Relaxed structures from a DFT study of SiF4 adsorbed on hydroxylated monoclinic HfO2(-111), with 2.3 terminal OH, 2.3 bridging OH and 2.3 H2O per nm²

They can include metastable forms and reference structures, such as a clean host or a free molecule. Learned potentials proposed many of the starting structures, and made any amorphous part.

A slab (F4H24Hf36O84Si), relaxed in r2SCAN+rVV10 with the first 54 atoms held:
149
Lattice="11.8704 0 0 -4.9449 11.0328 0 0 0 28" pbc="T T F"
H 5.781 0.335 5.001
H 0.175 4.016 5.002
H 6.436 7.677 5
H 2.74 1.61 5.149
H 3.403 8.965 5.148
O 3.085 2.509 5.249
H 2.27 3.106 5.204
H 9.008 5.277 5.155
O -2.521 6.178 5.25
H 8.532 6.772 5.204
O 3.746 9.864 5.249
H 2.93 10.46 5.204
O 6.57 0.337 5.549
O 0.965 4.016 5.55
O 7.226 7.679 5.548
H 7.351 2.435 5.778
H 1.745 6.111 5.779
H -3.86 9.795 5.774
O 7.866 3.129 6.224
O 2.26 6.805 6.224
O -3.345 10.486 6.223
O 10.631 0.476 6.784
O 5.026 4.154 6.785
O -0.58 7.831 6.784
O 4.208 0.469 6.934
O -1.397 4.146 6.936
O 4.867 7.824 6.936
Hf 9.511 2.274 7.338
Hf 3.906 5.952 7.338
Hf -1.699 9.63 7.337
Hf 3.778 2.548 7.42
Hf -1.828 6.225 7.42
Hf 4.438 9.903 7.42
O 8.237 0.675 7.487
O 2.632 4.353 7.487
O -2.974 8.031 7.483
Hf 6.253 0.118 7.598
O 1.75 1.951 7.561
Hf 0.649 3.796 7.598
O 8.016 5.628 7.565
Hf 6.913 7.473 7.598
O 2.41 9.307 7.561
Hf 0.501 0.396 7.899
Hf 6.766 4.074 7.9
Hf 1.161 7.751 7.899
O 5.815 2.093 8.199
O 0.21 5.771 8.199
O 6.476 9.449 8.198
O -0.583 2.231 8.48
O 5.682 5.909 8.48
O 0.077 9.586 8.479
O 8.479 3.11 8.806
O 2.873 6.789 8.806
O -2.731 10.466 8.805
O 3.747 2.85 9.453
O -1.871 6.519 9.462
O 4.402 10.215 9.456
O 6.623 0.165 9.844
O 1.013 3.852 9.844
O 7.278 7.513 9.835
O 0.198 0.289 10.025
O 6.469 3.97 10.02
O 0.865 7.646 10.021
Hf 5.469 1.993 10.361
Hf -0.152 5.674 10.352
Hf 6.126 9.351 10.357
O 4.209 0.411 10.595
Hf -0.261 2.295 10.644
O -1.399 4.091 10.604
Hf 5.992 5.97 10.609
O 4.86 7.766 10.569
Hf 0.393 9.652 10.622
Hf 8.519 3.489 10.819
O 4.034 5.364 10.825
Hf 2.91 7.181 10.8
O -1.563 9.031 10.806
Hf -2.701 10.834 10.805
O 9.657 1.683 10.852
Hf 8.397 0.094 11.042
Hf 2.794 3.766 11.024
Hf -2.826 7.462 11.044
O 1.785 1.801 11.361
O 8.015 5.486 11.394
O 2.423 9.165 11.392
O 7.251 1.952 11.571
O 1.622 5.628 11.592
O -3.974 9.284 11.561
O 4.502 2.909 11.928
O -1.085 6.609 11.942
O 5.14 10.209 11.942
O 6.001 6.364 12.628
O 0.407 9.986 12.64
O -0.216 2.661 12.654
O 3.213 7.239 12.926
O -2.344 10.891 12.934
O 8.874 3.62 12.998
O 8.028 -0.001 13.186
O 2.432 3.668 13.168
O -3.177 7.356 13.19
Hf 1.501 1.67 13.492
Hf 7.69 5.395 13.506
Hf 2.146 9.077 13.533
O 0.206 0.118 13.652
O 6.473 3.817 13.738
Hf 1.975 5.645 13.712
Hf 7.603 1.981 13.792
Hf -3.6 9.35 13.813
O 5.615 1.416 13.892
O -0.007 5.089 13.927
Hf 4.461 3.227 13.968
Hf -1.1 6.968 13.958
O 0.914 7.49 13.959
O 6.311 8.757 14.043
Hf 5.145 10.588 13.976
Hf 4.978 7.197 14.12
Hf -0.598 10.866 14.125
Hf -1.24 3.466 14.192
O 9.636 1.602 14.424
O -1.53 8.94 14.44
O 3.932 5.326 14.486
O 3.243 1.631 14.622
O 3.882 8.977 14.633
O 9.414 5.395 14.754
O 0.44 2.468 15.141
O 6.534 6.215 15.17
O 1.078 10.046 15.191
H 1.594 10.735 15.643
O 7.267 1.776 15.824
O -3.674 9.866 15.802
H 0.871 2.935 15.863
O 1.612 5.372 15.933
H 7.114 6.594 15.855
H 6.007 2.688 16.141
O 5.211 3.323 16.091
H 6.794 10.351 16.131
O 5.845 10.742 16.098
H 5.613 4.201 16.19
H 0.722 5.732 16.198
O -0.816 6.497 16.155
H 10.909 0.657 16.252
F -1.294 4.013 16.301
H 8.002 1.97 16.415
H -3.199 9.306 16.423
Si -2.304 5.471 16.55
H 2.275 5.575 16.6
F 8.663 6.898 16.606
F 8.246 4.495 16.709
H -0.782 7.249 16.756
F -1.908 5.496 18.119

A slab (F4H24Hf36O84Si), relaxed in r2SCAN+rVV10 with the first 54 atoms held:
149
Lattice="11.8704 0 0 -4.9449 11.0328 0 0 0 28" pbc="T T F"
H 5.781 0.335 5.001
H 0.175 4.016 5.002
H 6.436 7.677 5
H 2.74 1.61 5.149
H 3.403 8.965 5.148
O 3.085 2.509 5.249
H 2.27 3.106 5.204
H 9.008 5.277 5.155
O -2.521 6.178 5.25
H 8.532 6.772 5.204
O 3.746 9.864 5.249
H 2.93 10.46 5.204
O 6.57 0.337 5.549
O 0.965 4.016 5.55
O 7.226 7.679 5.548
H 7.351 2.435 5.778
H 1.745 6.111 5.779
H -3.86 9.795 5.774
O 7.866 3.129 6.224
O 2.26 6.805 6.224
O -3.345 10.486 6.223
O 10.631 0.476 6.784
O 5.026 4.154 6.785
O -0.58 7.831 6.784
O 4.208 0.469 6.934
O -1.397 4.146 6.936
O 4.867 7.824 6.936
Hf 9.511 2.274 7.338
Hf 3.906 5.952 7.338
Hf -1.699 9.63 7.337
Hf 3.778 2.548 7.42
Hf -1.828 6.225 7.42
Hf 4.438 9.903 7.42
O 8.237 0.675 7.487
O 2.632 4.353 7.487
O -2.974 8.031 7.483
Hf 6.253 0.118 7.598
O 1.75 1.951 7.561
Hf 0.649 3.796 7.598
O 8.016 5.628 7.565
Hf 6.913 7.473 7.598
O 2.41 9.307 7.561
Hf 0.501 0.396 7.899
Hf 6.766 4.074 7.9
Hf 1.161 7.751 7.899
O 5.815 2.093 8.199
O 0.21 5.771 8.199
O 6.476 9.449 8.198
O -0.583 2.231 8.48
O 5.682 5.909 8.48
O 0.077 9.586 8.479
O 8.479 3.11 8.806
O 2.873 6.789 8.806
O -2.731 10.466 8.805
O 4.405 10.216 9.45
O 3.743 2.846 9.456
O -1.865 6.531 9.459
O 6.62 0.165 9.84
O 1.015 3.851 9.831
O 7.278 7.512 9.842
O 0.203 0.294 10.022
O 6.467 3.974 10.023
O 0.862 7.645 10.025
Hf 5.48 1.985 10.346
Hf -0.149 5.673 10.34
Hf 6.123 9.354 10.354
O 4.208 0.415 10.597
Hf -0.271 2.297 10.609
O -1.411 4.093 10.565
Hf 5.997 5.977 10.65
O 4.867 7.764 10.585
Hf 0.389 9.651 10.649
O 9.655 1.689 10.848
Hf 8.501 3.495 10.818
O 4.036 5.361 10.82
Hf 2.919 7.172 10.802
O -1.561 9.024 10.822
Hf -2.693 10.835 10.811
Hf 8.393 0.109 11.031
Hf 2.786 3.779 11.012
Hf -2.832 7.451 11.041
O 1.776 1.812 11.373
O 8.022 5.487 11.401
O 2.443 9.157 11.369
O 7.225 1.954 11.577
O 1.622 5.626 11.573
O -3.975 9.287 11.559
O 4.526 2.94 11.922
O 5.145 10.227 11.925
O -1.097 6.551 11.95
O -0.218 2.77 12.603
O 6.004 6.334 12.675
O 0.422 9.998 12.658
O -2.334 10.873 12.927
O 8.81 3.563 12.956
O 3.286 7.207 12.975
O 8.048 0.03 13.151
O 2.462 3.706 13.162
O -3.171 7.363 13.177
Hf 1.47 1.694 13.474
Hf 7.727 5.391 13.548
Hf 2.173 9.056 13.484
O 0.19 0.178 13.582
Hf 1.985 5.664 13.714
O 0.905 7.474 13.793
Hf -3.574 9.365 13.772
O 5.597 1.386 13.874
Hf 7.575 1.951 13.855
Hf 4.48 3.149 13.911
Hf -1.118 6.902 13.943
Hf 5.141 10.646 13.947
O 6.5 3.78 14.026
O 6.337 8.835 14.041
Hf -1.278 3.52 14.09
O 0.074 5.103 14.072
Hf 5.051 7.299 14.223
Hf -0.614 10.823 14.22
O -1.552 8.905 14.449
O 3.208 1.611 14.512
O 9.632 1.68 14.482
O 4.11 5.24 14.553
O -2.346 5.319 14.634
O 3.914 9.078 14.571
O 6.784 6.397 15.14
O 0.36 2.555 15.174
O 1.124 9.822 15.161
H 1.671 10.47 15.643
H 0.934 3.098 15.727
O -3.58 10.091 15.715
O 7.24 1.307 15.818
O 2.172 5.583 15.833
H 6.532 5.825 15.891
H 0.202 8.053 16.03
H 10.967 0.79 16.13
F 3.617 3.512 16.129
H 6.842 10.497 16.089
O 5.893 10.865 16.063
F 4.287 6.932 16.223
O -0.262 7.206 16.196
Si 3.861 5.209 16.322
O 4.624 0.533 16.421
H 5.548 0.896 16.42
H 7.996 1.317 16.413
H -2.986 9.704 16.361
H 4.045 1.302 16.527
H 1.528 5.866 16.491
F 5.445 4.873 16.706
H -0.921 7.402 16.872
F 3.398 5.289 17.872

A slab (F4H24Hf36O84Si), relaxed in r2SCAN+rVV10 with the first 54 atoms held:
149
Lattice="11.8704 0 0 -4.9449 11.0328 0 0 0 28" pbc="T T F"
H 5.781 0.335 5.001
H 0.175 4.016 5.002
H 6.436 7.677 5
H 2.74 1.61 5.149
H 3.403 8.965 5.148
O 3.085 2.509 5.249
H 2.27 3.106 5.204
H 9.008 5.277 5.155
O -2.521 6.178 5.25
H 8.532 6.772 5.204
O 3.746 9.864 5.249
H 2.93 10.46 5.204
O 6.57 0.337 5.549
O 0.965 4.016 5.55
O 7.226 7.679 5.548
H 7.351 2.435 5.778
H 1.745 6.111 5.779
H -3.86 9.795 5.774
O 7.866 3.129 6.224
O 2.26 6.805 6.224
O -3.345 10.486 6.223
O 10.631 0.476 6.784
O 5.026 4.154 6.785
O -0.58 7.831 6.784
O 4.208 0.469 6.934
O -1.397 4.146 6.936
O 4.867 7.824 6.936
Hf 9.511 2.274 7.338
Hf 3.906 5.952 7.338
Hf -1.699 9.63 7.337
Hf 3.778 2.548 7.42
Hf -1.828 6.225 7.42
Hf 4.438 9.903 7.42
O 8.237 0.675 7.487
O 2.632 4.353 7.487
O -2.974 8.031 7.483
Hf 6.253 0.118 7.598
O 1.75 1.951 7.561
Hf 0.649 3.796 7.598
O 8.016 5.628 7.565
Hf 6.913 7.473 7.598
O 2.41 9.307 7.561
Hf 0.501 0.396 7.899
Hf 6.766 4.074 7.9
Hf 1.161 7.751 7.899
O 5.815 2.093 8.199
O 0.21 5.771 8.199
O 6.476 9.449 8.198
O -0.583 2.231 8.48
O 5.682 5.909 8.48
O 0.077 9.586 8.479
O 8.479 3.11 8.806
O 2.873 6.789 8.806
O -2.731 10.466 8.805
O 4.406 10.212 9.444
O 3.748 2.862 9.475
O -1.862 6.534 9.462
O 6.616 0.172 9.839
O 1.026 3.858 9.846
O 7.279 7.51 9.842
O 0.205 0.3 10.019
O 6.465 3.979 10.027
O 0.865 7.637 10.026
Hf -0.149 5.67 10.346
Hf 5.455 2.001 10.387
Hf 6.129 9.352 10.35
O -1.412 4.095 10.543
O 4.199 0.412 10.58
Hf -0.262 2.308 10.609
O 4.866 7.769 10.583
Hf 0.394 9.646 10.608
Hf 5.995 5.979 10.657
Hf 8.505 3.51 10.807
O 4.035 5.366 10.841
Hf 2.923 7.177 10.805
O -1.558 9.022 10.826
Hf -2.701 10.837 10.803
O 9.66 1.698 10.853
Hf 8.397 0.112 11.011
Hf -2.828 7.448 11.048
Hf 2.817 3.762 11.065
O 1.774 1.813 11.385
O 8.012 5.497 11.406
O 2.441 9.16 11.368
O 7.233 1.964 11.567
O 1.627 5.62 11.605
O -3.978 9.286 11.552
O 5.153 10.241 11.912
O 4.511 2.908 12.006
O -1.111 6.519 11.963
O -0.189 2.821 12.597
O 0.433 10.029 12.6
O 5.991 6.339 12.686
O 8.812 3.581 12.933
O -2.357 10.881 12.901
O 3.279 7.24 12.971
O 8.044 0.033 13.121
O 2.47 3.701 13.228
O -3.181 7.373 13.191
Hf 1.482 1.705 13.491
Hf 2.153 9.085 13.49
O 0.198 0.193 13.605
Hf 7.713 5.392 13.553
Hf 1.973 5.686 13.686
O 0.877 7.513 13.708
Hf 7.591 1.974 13.767
Hf -3.591 9.369 13.778
O 5.613 1.377 13.871
Hf 5.134 10.661 13.929
O 6.503 3.788 14.037
Hf -1.134 6.925 13.971
O 6.314 8.846 14.005
Hf 4.458 3.121 14.136
Hf -1.266 3.536 14.086
Hf -0.613 10.821 14.087
O 0.101 5.131 14.176
Hf 5.028 7.325 14.216
O 9.658 1.694 14.407
O -1.549 8.939 14.418
O 3.202 1.526 14.6
O -2.356 5.311 14.614
O 4.03 5.337 14.623
O 3.891 9.11 14.567
O 0.353 2.558 15.179
O 6.741 6.391 15.156
O 1.036 9.952 15.174
H 1.588 10.652 15.592
O 7.398 1.278 15.746
H 0.957 3.134 15.672
F 2.087 6.157 15.789
O -3.668 9.922 15.758
H 6.536 5.89 15.957
H 11.051 0.791 16.089
O 3.006 3.834 16.088
H -0.093 8.129 16.134
H 6.78 10.421 16.108
O 5.872 10.883 16.052
H 6.103 1.998 16.177
O 5.225 2.491 16.231
F 4.282 7.064 16.248
O -0.444 7.223 16.161
H 8.197 1.249 16.279
Si 3.647 5.431 16.358
H 0.325 6.671 16.373
H -3.09 9.497 16.395
H 3.051 3.221 16.828
H 5.387 3.29 16.758
F 5.171 4.951 16.884
F 3.098 5.628 17.864
